Relaxed structures: Pnnm CaCl2(010) on Imma Zn2SnO4(100) [spinel (110)]

2 cells of CaCl2(010) on 1 of Zn2SnO4(100), with [100] along [010]; the film is strained by +4.5% and +0.5% in the plane and −3.0% along its normal. The learned potential PET-MAD placed the film on the substrate, for up to three pairs of terminations. DFT then relaxed up to 6 Å on each side of the interface, with the rest of the substrate held and the rest of the film rigid, and the same atoms of each slab alone.

The interface (12 Ca, 24 Cl, 64 O, 16 Sn and 32 Zn atoms), relaxed in r2SCAN+rVV10:
148
Lattice="6.236 0 0 0 8.6596 0 0 0 56" pbc="T T F"
O 4.678 8.449 6.8
O 1.559 8.485 6.843
Zn 4.679 6.546 7.005
Sn 0.044 0.073 8.078
Sn 3.076 0.074 8.076
O 3.232 6.504 8.223
O 6.124 6.5 8.223
O 0.079 2.069 8.31
O 3.04 2.07 8.309
Zn 1.561 5.753 8.591
Zn 4.679 2.835 8.67
O 1.56 8.603 9.597
O 4.678 8.624 9.554
Zn 1.561 2.143 9.664
Zn 4.676 6.604 9.826
O 1.56 4.321 9.881
O 4.676 4.372 9.881
Zn 4.676 1.171 11.193
Zn 1.559 7.493 11.228
O 0.1 2.283 11.256
O 3.015 2.283 11.256
Sn 3.12 4.318 11.274
Sn 6.234 4.318 11.273
O 3.209 6.367 11.258
O 6.143 6.367 11.257
O 1.559 4.324 12.656
O 4.677 4.335 12.656
O 1.559 0.006 12.85
Zn 1.559 2.165 12.753
Zn 4.677 6.495 12.753
O 4.677 8.654 12.85
Sn 0 0 14.249
Sn 3.118 0 14.249
O 0.106 2.038 14.249
O 3.013 2.038 14.249
Zn 4.677 3.108 14.249
Zn 1.559 5.552 14.249
O 3.224 6.622 14.249
O 6.13 6.622 14.249
O 1.559 0.006 15.648
O 4.677 8.654 15.648
Zn 1.559 2.165 15.745
Zn 4.677 6.495 15.745
O 1.559 4.324 15.842
O 4.677 4.335 15.842
Zn 4.677 1.222 17.241
O 0.106 2.292 17.241
O 3.013 2.292 17.241
Sn 0 4.33 17.241
Sn 3.118 4.33 17.241
O 3.224 6.368 17.241
O 6.13 6.368 17.241
Zn 1.559 7.438 17.241
O 1.559 4.324 18.64
O 4.677 4.335 18.64
Zn 1.559 2.165 18.738
Zn 4.677 6.495 18.738
O 1.559 0.006 18.834
O 4.677 8.654 18.834
Sn 0 0 20.234
Sn 3.118 0 20.234
O 0.106 2.038 20.234
O 3.013 2.038 20.234
Zn 4.677 3.108 20.234
Zn 1.559 5.552 20.234
O 3.224 6.622 20.234
O 6.13 6.622 20.234
O 1.559 0.006 21.633
O 4.677 8.654 21.633
Zn 1.559 2.165 21.73
Zn 4.677 6.495 21.73
O 1.559 4.324 21.827
O 4.677 4.335 21.827
Zn 4.677 1.222 23.226
O 0.106 2.292 23.226
O 3.013 2.292 23.226
Sn 0 4.33 23.226
Sn 3.118 4.33 23.226
O 3.224 6.368 23.226
O 6.13 6.368 23.226
Zn 1.559 7.438 23.226
O 1.559 4.324 24.625
O 4.677 4.335 24.625
Zn 1.559 2.165 24.722
Zn 4.677 6.495 24.722
O 1.559 0.006 24.819
O 4.677 8.654 24.819
Sn 3.122 0.007 26.213
Sn 6.234 0.005 26.206
O 0.101 2.039 26.201
O 3.024 2.043 26.201
Zn 4.686 3.144 26.233
Zn 1.556 5.562 26.184
O 3.229 6.636 26.248
O 6.124 6.635 26.249
Zn 1.56 2.255 27.649
O 1.555 8.655 27.607
O 4.683 8.656 27.611
O 1.548 4.397 27.786
O 4.704 4.365 27.815
Zn 4.686 6.533 27.824
Zn 1.558 7.158 28.863
Zn 4.695 1.306 29.1
O 3 2.233 29.142
O 0.15 2.29 29.145
Sn 3.126 4.336 29.187
Sn 6.235 4.352 29.298
O 3.235 6.406 29.312
O 6.124 6.396 29.335
O 1.619 4.136 30.493
Zn 1.543 2.132 30.578
O 4.615 4.259 30.557
Cl 5.08 0.597 31.256
Ca 4.68 6.564 31.427
Cl 2.065 1.466 32.621
Ca 4.278 3.272 32.653
Cl 0.136 4.959 32.696
Cl 3.133 5.562 33.45
Cl 5.807 7.723 34.299
Cl 5.466 2.888 34.937
Ca 0.804 5.378 35.293
Ca 0.946 0.932 35.568
Cl 2.298 3.114 36.487
Cl 2.298 7.444 36.487
Cl 5.415 0.948 37.552
Cl 5.415 5.278 37.552
Ca 4.023 3.115 38.588
Ca 4.023 7.444 38.588
Cl 2.626 0.951 39.621
Cl 2.626 5.28 39.621
Cl 5.745 3.116 40.693
Cl 5.745 7.446 40.693
Ca 0.905 0.951 41.727
Ca 0.905 5.281 41.727
Cl 2.298 3.114 42.761
Cl 2.298 7.444 42.761
Cl 5.415 0.948 43.826
Cl 5.415 5.278 43.826
Ca 4.032 3.114 44.853
Ca 4.032 7.444 44.853
Cl 2.592 0.949 45.831
Cl 2.592 5.279 45.831
Cl 5.652 3.11 47.022
Cl 5.652 7.44 47.022
Ca 0.971 0.944 47.971
Ca 0.971 5.274 47.971
Cl 2.009 3.108 49.183
Cl 2.009 7.438 49.183

The strained slab of Pnnm CaCl2(010) alone (12 Ca and 24 Cl atoms), relaxed in r2SCAN+rVV10:
36
Lattice="6.236 0 0 0 8.6596 0 0 0 32" pbc="T T F"
Cl 5.213 1.006 6.975
Cl 5.207 5.336 6.97
Ca 4.174 3.173 8.186
Ca 4.171 7.502 8.186
Cl 2.614 1.008 9.135
Cl 2.612 5.336 9.135
Cl 5.792 3.176 10.327
Cl 5.791 7.505 10.327
Ca 0.991 1.013 11.308
Ca 0.995 5.342 11.308
Cl 2.378 3.176 12.334
Cl 2.378 7.506 12.334
Cl 5.495 1.01 13.4
Cl 5.495 5.34 13.4
Ca 4.104 3.176 14.435
Ca 4.104 7.506 14.435
Cl 2.706 1.012 15.468
Cl 2.706 5.342 15.468
Cl 5.825 3.178 16.54
Cl 5.825 7.508 16.54
Ca 0.985 1.013 17.575
Ca 0.985 5.343 17.575
Cl 2.378 3.176 18.609
Cl 2.378 7.506 18.609
Cl 5.495 1.01 19.674
Cl 5.495 5.34 19.674
Ca 4.112 3.176 20.701
Ca 4.112 7.506 20.701
Cl 2.672 1.011 21.679
Cl 2.672 5.341 21.679
Cl 5.733 3.172 22.869
Cl 5.733 7.502 22.869
Ca 1.052 1.006 23.819
Ca 1.052 5.336 23.819
Cl 2.089 3.17 25.03
Cl 2.089 7.5 25.03

The interface (12 Ca, 24 Cl, 64 O, 16 Sn and 32 Zn atoms), relaxed in r2SCAN+rVV10:
148
Lattice="6.236 0 0 0 8.6596 0 0 0 57.6" pbc="T T F"
O 6.038 6.796 6.998
O 0.669 1.798 7.192
Sn 0.138 8.655 7.632
Zn 0.736 5.498 7.787
O 4.754 8.602 8.79
Zn 1.648 1.905 8.874
O 1.516 4.312 8.915
O 1.656 8.512 8.894
O 4.718 4.628 8.983
Zn 4.628 6.718 9.083
O 3.034 2.311 10.226
Zn 4.685 1.179 10.292
O 0.119 2.265 10.346
Sn 3.134 4.346 10.278
Sn 6.201 4.283 10.397
O 6.176 6.345 10.428
O 3.19 6.373 10.428
Zn 1.556 7.447 10.456
O 1.583 4.298 11.728
O 4.642 4.304 11.77
Zn 1.571 2.182 11.859
Zn 4.68 6.451 11.906
O 1.563 0.047 11.993
O 4.673 8.648 11.962
Sn 0 0 13.36
Sn 3.118 0 13.36
O 0.106 2.038 13.36
O 3.013 2.038 13.36
Zn 4.677 3.108 13.36
Zn 1.559 5.552 13.36
O 3.224 6.622 13.36
O 6.13 6.622 13.36
O 1.559 0.006 14.759
O 4.677 8.654 14.759
Zn 1.559 2.165 14.856
Zn 4.677 6.495 14.856
O 1.559 4.324 14.953
O 4.677 4.335 14.953
Zn 4.677 1.222 16.352
O 0.106 2.292 16.352
O 3.013 2.292 16.352
Sn 0 4.33 16.352
Sn 3.118 4.33 16.352
O 3.224 6.368 16.352
O 6.13 6.368 16.352
Zn 1.559 7.438 16.352
Zn 1.559 2.165 17.849
O 1.559 4.324 17.752
O 4.677 4.335 17.752
Zn 4.677 6.495 17.849
O 1.559 0.006 17.945
O 4.677 8.654 17.945
Sn 0 0 19.345
Sn 3.118 0 19.345
O 0.106 2.038 19.345
O 3.013 2.038 19.345
Zn 4.677 3.108 19.345
Zn 1.559 5.552 19.345
O 3.224 6.622 19.345
O 6.13 6.622 19.345
O 1.559 0.006 20.744
O 4.677 8.654 20.744
Zn 1.559 2.165 20.841
Zn 4.677 6.495 20.841
O 1.559 4.324 20.938
O 4.677 4.335 20.938
Zn 4.677 1.222 22.337
O 0.106 2.292 22.337
O 3.013 2.292 22.337
Sn 0 4.33 22.337
Sn 3.118 4.33 22.337
O 3.224 6.368 22.337
O 6.13 6.368 22.337
Zn 1.559 7.438 22.337
O 1.559 4.324 23.736
O 4.677 4.335 23.736
Zn 1.559 2.165 23.833
Zn 4.677 6.495 23.833
O 1.559 0.006 23.93
O 4.677 8.654 23.93
Sn 0 0 25.329
Sn 3.118 0 25.329
O 0.106 2.038 25.329
O 3.013 2.038 25.329
Zn 4.677 3.108 25.329
Zn 1.559 5.552 25.329
O 3.224 6.622 25.329
O 6.13 6.622 25.329
O 1.554 0.02 26.737
O 4.68 8.61 26.693
Zn 1.559 2.202 26.781
Zn 4.682 6.476 26.82
O 1.536 4.345 26.909
O 4.698 4.373 26.949
Zn 4.679 1.205 28.23
O 0.065 2.297 28.271
O 3.066 2.307 28.254
Sn 3.084 4.356 28.304
O 3.201 6.387 28.341
Sn 0.022 4.336 28.376
O 6.175 6.372 28.449
Zn 1.569 7.543 28.464
Zn 1.523 1.987 29.604
O 1.581 4.04 29.695
O 4.639 4.413 29.71
Zn 4.685 6.709 29.744
O 4.808 0.066 29.756
O 1.77 0.143 29.985
Sn 3.41 0.106 31.125
Zn 4.185 3.349 31.15
O 3.666 6.846 31.502
O 3.174 1.955 31.845
Cl 5.505 4.088 32.875
Cl 5.504 0.18 33.013
Ca 4.159 6.447 33.616
Ca 3.856 2.092 34.057
Cl 2.499 4.399 34.649
Cl 2.454 8.47 34.612
Cl 5.701 6.43 35.897
Cl 5.71 2.147 36.026
Ca 0.931 4.318 36.887
Ca 0.895 8.589 36.859
Cl 2.322 2.126 37.899
Cl 2.322 6.455 37.899
Cl 5.439 4.29 38.964
Cl 5.439 8.619 38.964
Ca 4.048 2.126 40
Ca 4.048 6.456 40
Cl 2.651 4.292 41.033
Cl 2.651 8.621 41.033
Cl 5.769 2.127 42.105
Cl 5.769 6.457 42.105
Ca 0.93 4.293 43.14
Ca 0.93 8.622 43.14
Cl 2.322 2.126 44.173
Cl 2.322 6.455 44.173
Cl 5.439 4.29 45.239
Cl 5.439 8.619 45.239
Ca 4.057 2.126 46.266
Ca 4.057 6.455 46.266
Cl 2.617 4.29 47.243
Cl 2.617 8.62 47.243
Cl 5.677 2.121 48.434
Cl 5.677 6.451 48.434
Ca 0.996 4.285 49.383
Ca 0.996 8.615 49.383
Cl 2.033 2.119 50.595
Cl 2.033 6.449 50.595
